Relaxed structures from a DFT study of interstitial H near the interface of monoclinic HfO2(001) on amorphous SiO2

They can include metastable forms and reference structures, such as a clean host or a free molecule. Learned potentials proposed many of the starting structures, and made any amorphous part.

A periodic cell (HHf50O178Si39, charge -1), relaxed in HSE06:
268
Lattice="11.4649 0 0 0.1224 11.5557 0 0 0 26.6217" pbc="T T T"
O 0.572 4.084 0.035
O 2.892 8.648 0.022
O 10.552 1.82 0.086
O 7.977 8.871 0.104
O 3.481 11.339 0.102
O 1.241 6.734 0.204
O 6.181 4.185 0.309
O 2.838 2.315 0.497
O 9.662 5.297 0.486
O 0.615 9.309 0.5
O 7.489 0.251 0.643
O 5.499 7.059 0.686
Hf 5.711 11.437 0.687
Hf 3.594 6.782 0.823
Hf 10.018 9.022 0.959
Hf 0.834 2.233 1.194
Hf 7.792 4.499 1.23
Hf 4.743 3.208 1.341
Hf 9.162 0.798 1.392
Hf 2.43 10.097 1.515
Hf 0.148 5.587 1.558
O 3.636 4.939 1.733
Hf 6.844 8.011 1.653
O 1.22 0.315 1.767
O 8.337 2.693 1.802
O 5.877 9.741 1.896
O 10.649 7.355 1.996
O 5.489 1.473 2.359
O 7.764 6.182 2.439
O 10.151 10.698 2.396
O 0.923 3.78 2.521
O 3.292 8.359 2.526
O 10.851 1.751 2.721
O 8.638 8.676 2.714
O 6.332 4.032 2.818
O 1.649 6.264 2.841
O 3.87 10.971 2.774
O 3.549 2.863 3.193
O 10.328 5.112 3.2
O 8.17 0.569 3.282
O 1.267 9.743 3.252
O 5.891 7.578 3.459
Hf 0.232 0.002 3.633
Hf 7.158 2.298 3.668
Hf 2.635 4.63 3.667
Hf 9.509 6.97 3.69
Hf 4.843 9.35 3.722
Hf 3.981 1.069 4.007
Hf 10.872 3.358 4.131
Hf 1.778 7.936 4.102
Hf 8.677 10.31 4.086
Hf 6.325 5.697 4.151
O 1.949 0.8 4.399
O 8.869 3.045 4.498
O 4.332 5.388 4.475
O 6.664 10.027 4.455
O 11.233 7.565 4.56
O 5.869 1.323 5.022
O 10.553 10.562 5.037
O 1.314 3.647 5.081
O 8.221 5.937 5.098
O 3.646 8.255 5.137
O 11.162 1.474 5.327
O 4.385 10.723 5.337
O 6.615 3.783 5.379
O 2.079 6.084 5.414
O 8.963 8.389 5.368
O 3.603 2.062 5.882
O 10.507 4.395 5.937
O 1.369 8.978 5.903
O 8.286 11.305 5.916
O 5.963 6.608 6.03
Hf 1.601 1.746 6.266
Hf 8.492 4.063 6.327
Hf 10.861 8.625 6.33
Hf 6.285 10.966 6.279
Hf 3.937 6.364 6.361
Hf 9.909 0.426 6.697
Hf 5.322 2.761 6.702
Hf 3.108 9.661 6.725
Hf 0.778 5.074 6.77
Hf 7.703 7.356 6.774
O 2.137 11.452 7.03
O 8.973 2.243 7.126
O 4.375 4.545 7.141
O 6.719 9.133 7.1
O 11.318 6.863 7.232
O 6.206 1.058 7.647
O 10.878 10.285 7.635
O 1.65 3.362 7.695
O 8.567 5.665 7.748
O 3.999 7.967 7.751
O 0.103 1.294 7.94
O 4.785 10.525 7.921
O 7.023 3.63 7.984
O 2.45 5.92 8.039
O 9.354 8.197 8.033
O 8.822 0.084 8.507
O 4.275 2.437 8.522
O 2.006 9.306 8.496
O 11.15 4.71 8.602
O 6.658 7.038 8.668
Hf 7.905 1.874 8.889
Hf 5.663 8.811 8.929
Hf 1.08 11.115 8.863
Hf 3.319 4.213 8.965
Hf 10.224 6.513 9.06
Hf 4.695 0.604 9.271
Hf 0.15 2.899 9.359
Hf 7.09 5.209 9.42
Hf 2.478 7.56 9.447
Hf 9.369 9.838 9.353
O 2.698 0.266 9.65
O 7.383 9.54 9.728
O 9.629 2.435 9.863
O 5.086 4.893 9.866
O 0.518 7.101 9.923
O 6.575 0.849 10.246
O 11.245 10.137 10.196
O 2.006 3.188 10.288
O 8.951 5.357 10.357
O 4.414 7.742 10.381
O 0.454 0.993 10.541
O 7.323 3.292 10.52
O 5.127 10.234 10.503
O 2.823 5.605 10.639
O 9.681 7.902 10.739
O 4.304 1.632 11.052
O 2.096 8.829 11.103
O 8.959 10.958 11.133
O 11.238 3.873 11.242
Hf 2.308 1.214 11.51
O 6.704 6.126 11.519
Hf 9.199 3.628 11.569
Hf 4.695 5.926 11.629
Hf 7.047 10.47 11.597
Hf 0.092 8.247 11.715
Hf 6.112 2.208 11.788
Hf 10.745 11.538 11.834
Hf 3.84 9.467 11.887
Hf 1.533 4.6 12.027
O 2.999 11.139 12.322
Hf 8.375 7.043 12.424
O 7.5 8.775 12.381
O 4.989 3.865 12.501
O 1.437 6.875 12.581
O 11.002 9.839 12.706
O 9.616 1.65 12.803
O 2.522 2.896 12.821
O 7.185 0.683 12.871
O 7.6 3.079 13.027
O 3.985 7.709 12.989
O 9.315 4.965 13.052
O 5.433 10.518 13.078
O 0.679 0.659 13.152
O 10.451 7.08 13.21
O 3.262 5.396 13.277
Si 3.968 3.105 13.541
O 4.766 1.607 13.582
Si 8.225 1.716 13.649
O 0.437 4.78 13.642
Si 2.695 6.89 13.595
Si 10.547 5.572 13.935
Si 5.02 0.064 14.23
O 1.583 9.838 14.28
O 7.987 6.928 14.391
Si 0.819 11.302 14.478
O 3.8 3.471 15.057
O 2.289 7.431 15.065
O 10.785 11.047 15.082
O 3.903 11.094 15.074
O 8.154 1.709 15.27
O 6.127 0.255 15.373
O 9.021 9.091 15.415
O 10.318 5.316 15.516
Si 1.619 8.828 15.56
O 1.504 0.431 15.72
Si 8.234 7.705 15.771
O 11.554 8.698 16.037
Si 10.335 9.785 16.008
Si 6.839 1.411 16.237
Si 2.896 11.165 16.319
O 5.929 2.756 16.398
Si 4.53 3.591 16.483
O 6.844 8.065 16.482
O 4.692 5.18 16.697
O 2.483 9.626 16.682
O 9.078 6.936 16.951
Si 10.247 5.823 17.053
O 0.233 6.425 17.449
O 3.48 3.003 17.544
O 10.038 10.286 17.493
O 3.377 0.379 17.582
O 7.123 0.825 17.706
O 4.627 7.72 17.658
Si 4.268 6.16 17.925
Si 6.096 8.402 17.86
O 6.145 9.996 18.059
O 9.961 4.72 18.237
O 2.701 6.054 18.228
Si 2.986 1.732 18.405
O 1.391 1.724 18.648
Si 1.202 6.295 18.736
Si 6.905 11.216 18.819
O 5.175 5.608 19.132
Si 9.916 10.58 19.066
O 6.718 7.724 19.198
O 10.656 0.344 19.366
O 8.347 10.766 19.418
O 0.699 5.049 19.623
O 1.101 7.64 19.6
Si 10.686 4.383 19.692
Si 0.27 1.456 19.797
O 3.79 1.776 19.769
O 10.537 9.341 19.911
O 5.797 0.13 19.99
O 10.884 2.808 19.959
Si 6.261 6.406 20.027
O 7.54 5.505 20.34
O 1.575 10.052 20.385
Si 0.509 8.838 20.47
Si 4.597 0.854 20.835
O 9.912 4.978 20.972
O 1.044 0.951 21.145
H 7.341 1.976 21.435
O 5.481 6.757 21.404
O 3.602 11.351 21.402
Si 2.012 11.151 21.498
Si 8.445 5.143 21.653
O 5.517 4.127 21.886
O 5.148 1.719 22.015
O 0.381 8.398 22.031
Si 6.494 2.818 22.315
O 7.911 3.898 22.484
Si 5.181 5.569 22.478
O 8.404 6.474 22.64
O 3.662 5.625 23.003
O 1.553 10.546 22.953
Si 0.629 9.261 23.374
O 6.074 5.902 23.79
Si 7.447 6.696 23.933
O 6.313 2.47 23.971
O 10.675 9.731 23.963
O 10.228 0.668 24.313
O 1.788 4.617 24.347
O 7.119 8.24 24.268
O 11.269 2.987 24.404
Si 3.324 5.074 24.481
O 8.256 10.511 24.535
O 3.648 1.384 24.573
O 1.284 8.378 24.564
O 10.795 5.518 24.748
Si 4.97 2.373 24.82
Si 9.805 10.778 24.803
O 4.242 3.814 24.916
Si 0.396 4.352 25.04
Si 11.159 1.61 25.185
O 8.202 6.087 25.247
Si 7.28 9.464 25.303
O 3.514 6.163 25.616
O 1.207 1.113 25.66
Si 9.729 6.216 25.735
O 5.943 10.216 25.749
Si 2.854 1.117 25.951
O 10.204 7.711 26.023
Si 1.379 8.212 26.161
O 5.27 1.817 26.366
O 9.999 10.773 26.42

A periodic cell (HHf100O356Si78, charge +1), relaxed in HSE06:
535
Lattice="11.5873 11.5557 0 -11.3424 11.5557 0 0 0 26.6217" pbc="T T T"
O 0.53 4.084 0.048
O -0.966 1.833 0.107
O 2.878 8.649 0.09
O -3.524 8.839 0.105
O 7.938 8.831 0.104
O -8.007 11.326 0.092
O 3.454 11.326 0.096
O -0.845 13.384 0.11
O 0.649 15.636 0.059
O 2.999 20.2 0.093
O 1.186 6.736 0.211
O 1.295 18.292 0.211
O -5.181 15.716 0.309
O 6.278 15.709 0.313
O -1.831 5.296 0.527
O 0.588 9.309 0.511
O -8.562 13.857 0.506
O 2.902 13.856 0.515
O -1.703 16.854 0.532
O 0.711 20.866 0.514
O -3.887 11.822 0.616
O 7.578 11.813 0.619
Hf -5.775 11.408 0.684
Hf 5.687 11.411 0.687
O -6.008 7.023 0.753
O 5.45 7.024 0.757
Hf 3.542 6.792 0.959
Hf -1.466 9.016 0.975
Hf 3.673 18.342 0.951
Hf -1.342 20.575 0.98
Hf 0.784 2.235 1.225
Hf 0.906 13.789 1.227
Hf -3.71 4.489 1.253
Hf -3.583 16.044 1.258
Hf -2.22 12.346 1.41
Hf 9.243 12.349 1.409
Hf -6.612 14.755 1.396
Hf 4.847 14.752 1.395
Hf 0.128 5.589 1.586
Hf -9.057 10.101 1.556
Hf 2.406 10.103 1.554
Hf 0.256 17.144 1.593
Hf -4.643 7.994 1.677
Hf 6.819 7.993 1.682
O 3.618 4.907 1.755
O -10.143 11.876 1.781
O 1.318 11.873 1.782
O -3.03 14.243 1.82
O 8.433 14.243 1.818
O 3.74 16.463 1.764
O -5.607 9.736 1.888
O 5.856 9.735 1.891
O -0.834 7.355 2.006
O -0.714 18.91 2.006
O -1.338 10.692 2.399
O 10.128 10.694 2.398
O -5.873 13.008 2.358
O 5.592 13.006 2.363
O 0.908 3.779 2.541
O -3.721 6.17 2.465
O 1.032 15.333 2.548
O -3.599 17.725 2.467
O -8.179 8.36 2.568
O 3.286 8.357 2.565
O -0.642 1.748 2.74
O -2.847 8.669 2.72
O 8.617 8.67 2.72
O -0.521 13.302 2.742
O 1.679 6.272 2.82
O -7.606 10.965 2.784
O 3.857 10.963 2.785
O -5.04 15.575 2.828
O 6.426 15.576 2.83
O 1.8 17.828 2.826
O -1.137 5.118 3.229
O -7.799 14.412 3.224
O 3.667 14.411 3.229
O -1.016 16.674 3.232
O 1.249 9.739 3.271
O -3.201 12.113 3.284
O 8.265 12.115 3.284
O 1.371 21.296 3.27
O -5.579 7.583 3.488
O 5.886 7.582 3.492
Hf 2.62 4.62 3.697
Hf -1.97 6.97 3.712
Hf -6.627 9.351 3.748
Hf 4.837 9.352 3.749
Hf -11.127 11.559 3.655
Hf 0.338 11.558 3.656
Hf -4.194 13.847 3.692
Hf 7.269 13.849 3.692
Hf 2.745 16.176 3.7
Hf -1.847 18.527 3.713
Hf -7.372 12.612 4.031
Hf 4.093 12.611 4.033
Hf 1.768 7.934 4.132
Hf -2.798 10.301 4.101
Hf 8.666 10.303 4.101
Hf 1.893 19.49 4.133
Hf -0.607 3.355 4.159
Hf -5.148 5.692 4.178
Hf -0.483 14.91 4.161
Hf -5.027 17.247 4.18
O -9.405 12.346 4.413
O 2.059 12.346 4.413
O -2.608 3.04 4.511
O 4.321 5.39 4.481
O -4.809 10.029 4.462
O 6.655 10.03 4.461
O -2.486 14.595 4.511
O 4.445 16.946 4.484
O -0.238 7.559 4.568
O -0.115 19.117 4.567
O -0.92 10.557 5.047
O 10.545 10.558 5.046
O -5.481 12.875 5.034
O 5.984 12.875 5.037
O 1.307 3.64 5.101
O -3.247 5.934 5.119
O 1.43 15.196 5.105
O -3.125 17.49 5.12
O -7.82 8.255 5.16
O 3.643 8.254 5.158
O -0.309 1.47 5.337
O -7.084 10.725 5.349
O 4.38 10.724 5.35
O -0.187 13.025 5.339
O 2.068 6.079 5.414
O -2.509 8.387 5.373
O -4.736 15.337 5.388
O 6.729 15.337 5.388
O 2.192 17.635 5.417
O -2.387 19.943 5.373
O 1.364 8.974 5.918
O -3.183 11.303 5.923
O 8.282 11.303 5.924
O -7.746 13.606 5.901
O 3.719 13.605 5.902
O 1.487 20.531 5.919
O -0.965 4.386 5.957
O -5.507 6.598 6.05
O -0.843 15.941 5.959
O 5.957 6.596 6.05
Hf 1.596 1.741 6.285
Hf -2.982 4.059 6.347
Hf -0.61 8.622 6.343
Hf -5.181 10.963 6.295
Hf 6.284 10.965 6.296
Hf 1.718 13.297 6.286
Hf -2.859 15.614 6.348
Hf -0.487 20.179 6.342
Hf 3.93 6.36 6.376
Hf 4.054 17.916 6.377
Hf -8.356 9.658 6.745
Hf 3.107 9.658 6.745
Hf -1.437 11.977 6.712
Hf 10.028 11.978 6.711
Hf -6.024 14.31 6.718
Hf 5.441 14.311 6.719
Hf 0.774 5.068 6.788
Hf -3.763 7.351 6.792
Hf 0.898 16.623 6.789
Hf -3.641 18.907 6.792
O -9.324 11.449 7.044
O 2.139 11.448 7.044
O 4.367 4.535 7.143
O -4.746 9.128 7.106
O 6.719 9.127 7.105
O -2.371 13.793 7.135
O 9.095 13.794 7.135
O 4.491 16.092 7.145
O -0.147 6.858 7.238
O -0.025 18.414 7.237
O -0.586 10.28 7.645
O -0.464 21.837 7.644
O 1.652 3.356 7.713
O -5.134 12.608 7.659
O 6.331 12.608 7.659
O 1.773 14.912 7.715
O -2.893 5.657 7.77
O -7.464 7.961 7.767
O 4.001 7.961 7.766
O -2.771 17.212 7.772
O 0.106 1.29 7.949
O -6.678 10.521 7.933
O 4.787 10.52 7.932
O 2.45 5.918 8.039
O -2.108 8.193 8.035
O 0.228 12.846 7.95
O -4.32 15.181 7.994
O 7.145 15.181 7.994
O 2.573 17.473 8.041
O -1.986 19.749 8.034
O 2.007 9.301 8.506
O -2.516 11.637 8.519
O 8.948 11.638 8.517
O -7.062 13.987 8.54
O 4.402 13.988 8.539
O 2.132 20.858 8.507
O -0.309 4.707 8.618
O -0.187 16.264 8.619
O -4.799 7.035 8.679
O 6.665 7.035 8.678
Hf -5.796 8.807 8.94
Hf 5.669 8.808 8.938
Hf -10.375 11.113 8.874
Hf 1.089 11.114 8.874
Hf -3.43 13.427 8.9
Hf 8.034 13.428 8.901
Hf 3.323 4.207 8.971
Hf 3.447 15.764 8.974
Hf -1.232 6.511 9.068
Hf -1.108 18.068 9.066
Hf -6.639 12.152 9.286
Hf 4.826 12.153 9.285
Hf 0.16 2.894 9.372
Hf -4.365 5.207 9.435
Hf -2.087 9.832 9.358
Hf 9.378 9.834 9.355
Hf 0.283 14.45 9.373
Hf -4.242 16.763 9.433
Hf 2.489 7.556 9.451
Hf 2.613 19.11 9.452
O -4.072 9.533 9.734
O 7.393 9.533 9.732
O -8.634 11.811 9.67
O 2.831 11.809 9.669
O -1.826 2.437 9.871
O 0.529 7.101 9.926
O -1.704 13.996 9.87
O -6.248 16.45 9.861
O 5.218 16.449 9.864
O 0.651 18.66 9.924
O -0.209 10.132 10.203
O -0.087 21.689 10.201
O 2.022 3.18 10.308
O -4.754 12.4 10.254
O 6.71 12.398 10.254
O 2.143 14.736 10.307
O -2.503 5.377 10.396
O -7.04 7.739 10.391
O 4.425 7.736 10.391
O -2.382 16.938 10.402
O 0.468 0.992 10.548
O -6.324 10.23 10.514
O 5.14 10.228 10.513
O 0.589 12.548 10.548
O -4.004 14.849 10.532
O 7.46 14.847 10.53
O 2.832 5.601 10.636
O 2.955 17.157 10.637
O -1.771 7.911 10.736
O -1.648 19.467 10.734
O 2.111 8.835 11.106
O -2.494 10.95 11.139
O 8.97 10.951 11.136
O -7.022 13.176 11.075
O 4.441 13.178 11.068
O 2.232 20.391 11.107
O -0.211 3.873 11.253
O -0.089 15.428 11.254
O -4.749 6.121 11.519
Hf -9.021 12.763 11.525
Hf 2.445 12.766 11.524
O -4.628 17.678 11.512
Hf -2.248 3.625 11.582
Hf 4.711 5.93 11.616
Hf -4.401 10.453 11.604
Hf 7.065 10.454 11.603
Hf -2.122 15.183 11.584
Hf 4.833 17.48 11.626
Hf 0.115 8.25 11.71
Hf 0.239 19.807 11.71
Hf -0.708 11.531 11.829
Hf 10.755 11.533 11.827
Hf -5.209 13.756 11.79
Hf 6.252 13.756 11.791
Hf -7.615 9.465 11.895
Hf 3.85 9.47 11.896
Hf 1.553 4.592 12.025
Hf 1.677 16.147 12.031
Hf -3.053 7.029 12.386
O -3.939 8.757 12.385
O 7.532 8.756 12.38
O -8.444 11.14 12.351
O 3.025 11.143 12.352
Hf -2.927 18.583 12.369
O -6.329 15.414 12.489
O 5.132 15.413 12.491
O 1.462 6.877 12.579
O 1.582 18.428 12.574
O -0.443 9.838 12.713
O -0.322 21.395 12.711
O -1.705 13.202 12.795
O 9.758 13.204 12.795
O 2.664 14.446 12.846
O 2.54 2.892 12.851
O -4.141 12.226 12.879
O 7.325 12.227 12.88
O -7.463 7.71 12.999
O 4.005 7.716 13.005
O -3.727 14.625 13.043
O 7.737 14.626 13.038
O -2.114 4.94 13.084
O -6.012 10.508 13.087
O 5.46 10.505 13.086
O -1.994 16.498 13.087
O -0.978 7.067 13.181
O -10.658 12.207 13.157
O 0.813 12.204 13.154
O -0.862 18.627 13.182
O 3.292 5.392 13.271
O 3.408 16.945 13.271
Si -7.345 14.667 13.531
Si 4.119 14.663 13.541
Si 2.719 6.883 13.586
O -6.565 13.163 13.615
O 4.903 13.156 13.601
Si -3.093 13.256 13.638
Si 8.37 13.26 13.64
Si 2.837 18.436 13.588
O 0.478 4.778 13.653
O 0.594 16.334 13.656
Si -0.877 5.575 13.931
Si -0.757 17.136 13.934
Si -6.315 11.607 14.231
Si 5.158 11.61 14.229
O 1.605 9.809 14.269
O 1.719 21.375 14.274
O -3.381 6.919 14.372
O -3.283 18.468 14.361
Si -10.654 11.273 14.464
Si 0.825 11.27 14.461
O 2.317 7.393 15.078
O -0.676 11.008 15.064
O 10.773 11.005 15.064
O -7.548 11.062 15.079
O 3.929 11.051 15.075
O -7.44 15.098 15.05
O 4.014 15.069 15.056
O 2.423 18.957 15.066
O -3.141 13.228 15.264
O 8.319 13.239 15.265
O -5.21 11.796 15.385
O 6.258 11.805 15.387
O -1.054 5.357 15.533
Si 1.621 8.791 15.537
O -0.94 16.935 15.538
Si 1.732 20.346 15.537
O -2.49 9.098 15.565
O 8.955 9.084 15.581
O 1.632 11.942 15.718
O -9.848 11.954 15.72
Si -3.223 7.651 15.777
Si -3.118 19.19 15.764
O 0.082 8.642 15.98
Si -1.105 9.764 16.017
O 0.187 20.19 15.961
Si -0.994 21.313 16.014
Si -4.44 12.919 16.225
Si 7.011 12.947 16.225
Si -8.581 11.118 16.297
Si 2.903 11.118 16.299
O -4.674 7.843 16.436
O 6.752 7.831 16.415
O -5.338 14.277 16.444
O 6.119 14.295 16.438
Si -6.729 15.099 16.472
Si 4.724 15.136 16.488
O -9.016 9.592 16.682
O 2.481 9.58 16.675
O 4.809 5.126 16.828
O 4.893 16.71 16.782
O -2.403 6.888 16.985
O -2.346 18.409 16.989
Si -1.198 5.825 17.064
Si -1.096 17.387 17.075
O 0.194 6.514 17.55
O -1.232 10.318 17.512
O 10.228 10.306 17.511
O -7.806 14.535 17.523
O 3.651 14.517 17.512
O -6.886 7.709 17.648
O -7.949 11.882 17.565
O 3.529 11.869 17.571
O 0.253 18.117 17.582
O 4.589 7.679 17.724
O -4.127 12.325 17.693
O 7.332 12.336 17.69
Si -5.377 8.308 17.792
Si 6.099 8.334 17.768
Si 4.159 6.15 17.863
O -5.144 9.896 17.88
O 6.322 9.903 17.882
Si 4.318 17.709 17.923
O 2.735 17.564 18.103
O -1.44 4.674 18.222
O 2.641 5.936 18.22
O -1.33 16.222 18.227
Si -8.281 13.243 18.367
Si 3.196 13.242 18.371
O 1.495 1.733 18.703
Si -4.425 11.077 18.713
Si 7.039 11.103 18.717
O 1.622 13.261 18.697
Si 1.176 6.354 18.802
Si 1.322 17.925 18.768
Si -1.399 10.583 19.078
Si 10.065 10.582 19.075
O -4.82 7.693 19.197
O 6.654 7.692 19.176
O 5.007 5.638 19.306
O 5.078 17.226 19.261
O -2.995 10.69 19.382
O 8.466 10.689 19.374
O 10.864 11.931 19.438
O -0.601 11.926 19.456
O 1.335 7.715 19.625
O 1.445 19.271 19.63
Si -0.774 4.372 19.698
H 4.739 4.814 19.749
O -7.363 13.314 19.682
O 4.093 13.28 19.695
Si -0.612 15.924 19.682
O 0.789 16.727 19.714
O 0.639 5.175 19.753
Si 0.377 1.468 19.854
O -0.71 9.38 19.923
O -5.512 11.407 19.861
O 5.949 11.391 19.867
Si 0.514 13.015 19.854
O -0.596 20.943 19.934
O -0.456 2.83 20.004
O -0.319 14.381 20.001
Si -5.34 6.433 20.062
Si 6.243 6.516 20.147
O -4.104 5.447 20.326
O -3.936 17.023 20.348
Si 0.731 8.919 20.502
O -9.646 10.126 20.451
O 1.831 10.116 20.455
Si 0.852 20.472 20.501
Si -6.527 12.35 20.671
Si 4.941 12.347 20.689
O -1.691 4.864 20.931
O -1.53 16.415 20.933
O 1.315 12.546 21.202
O -10.157 12.556 21.197
O -6.015 6.827 21.489
O 5.448 6.864 21.496
O -7.665 11.56 21.537
O -5.52 13.313 21.48
O 5.957 13.275 21.512
Si -3.158 5.015 21.56
Si -9.269 11.235 21.583
Si 2.205 11.23 21.588
O 3.809 11.536 21.553
Si -2.972 16.566 21.588
O -6.098 15.81 21.89
O 0.562 8.468 22.05
O 5.342 15.754 21.994
O 0.681 20.033 22.052
O 7.864 15.149 22.153
O -3.598 15.163 22.15
Si -5.104 14.58 22.356
Si 6.363 14.559 22.38
Si 5.038 5.717 22.594
Si 5.146 17.259 22.573
O -3.185 6.194 22.691
O -3.036 17.765 22.69
O -9.741 10.605 23.017
O 1.722 10.595 23.019
O 3.546 5.83 23.102
O 3.653 17.381 23.11
Si 0.749 9.325 23.411
Si 0.875 20.886 23.412
O -5.309 17.368 23.842
O -5.473 5.842 23.858
O -0.687 9.807 23.941
O 6.176 14.024 23.904
O -5.323 14.077 23.874
O -0.562 21.371 23.941
Si -4.081 6.612 23.993
Si -3.929 18.17 24.007
O 1.688 4.703 24.349
O -4.356 8.174 24.252
O 7.1 8.166 24.254
O -1.205 12.247 24.333
O 10.253 12.251 24.334
O -0.214 2.972 24.415
O -0.113 14.532 24.424
O 1.827 16.218 24.364
O -3.181 10.407 24.49
O 8.285 10.394 24.487
Si 3.194 5.187 24.57
O 1.337 8.401 24.596
O -7.821 12.992 24.586
O 3.651 12.986 24.592
Si 3.333 16.724 24.565
O 1.46 19.966 24.599
O -0.775 5.484 24.755
Si -1.655 10.757 24.799
Si 9.809 10.759 24.799
O -0.632 17.046 24.761
Si -6.556 13.998 24.902
Si 4.926 13.985 24.905
O 4.262 15.443 24.931
O -7.222 15.457 24.911
Si 0.321 4.353 25.065
Si 0.453 15.903 25.072
Si -0.369 1.602 25.211
Si -0.247 13.158 25.214
O -3.326 6.033 25.307
Si -4.189 9.416 25.294
Si 7.274 9.416 25.301
O -3.183 17.579 25.307
O 3.451 6.237 25.702
O -5.516 10.206 25.714
O 5.946 10.202 25.716
O -10.213 12.616 25.674
O 1.254 12.627 25.678
O 3.56 17.768 25.715
Si -1.787 6.209 25.779
Si -1.643 17.766 25.788
O -1.318 7.71 26.011
Si -8.581 12.647 25.983
Si 2.889 12.651 25.986
O -1.197 19.274 26.008
Si 1.381 8.216 26.196
Si 1.502 19.772 26.198
O -1.49 10.754 26.414
O 9.971 10.755 26.414
O -6.131 13.399 26.359
O 5.329 13.385 26.374
